Relaxed crystal structures

K2PdSb2 (Cmcm), no spin, relaxed in r2SCAN:
{"group": "Cmcm", "cell": {"a": 7.097, "b": 14.645, "c": 6.36}, "sites": [["K", "4c", 0, 0.8036, 0.25], ["K", "4c", 0, 0.407, 0.25], ["Pd", "4a", 0, 0, 0], ["Sb", "8g", 0.1976, 0.1109, 0.25]]}

Cs2PdSb2 (I4/m), relaxed in r2SCAN:
{"group": "I4/m", "cell": {"a": 14.837, "c": 8.375}, "sites": [["Cs", "8h", 0.2276, 0.108, 0.5], ["Cs", "8h", 0.1484, 0.3801, 0.5], ["Pd", "8h", 0.1416, 0.0635, 0], ["Sb", "16i", 0.0781, 0.2033, 0.1659]]}

KCaPdSb (Pnma), relaxed in r2SCAN:
{"group": "Pbnm", "cell": {"a": 9.954, "b": 7.591, "c": 6.009}, "sites": [["K", "4c", 0.7717, 0.5688, 0.25], ["Ca", "4c", 0.1097, 0.7044, 0.25], ["Pd", "4a", 0, 0, 0], ["Sb", "4c", 0.0635, 0.2769, 0.25]]}
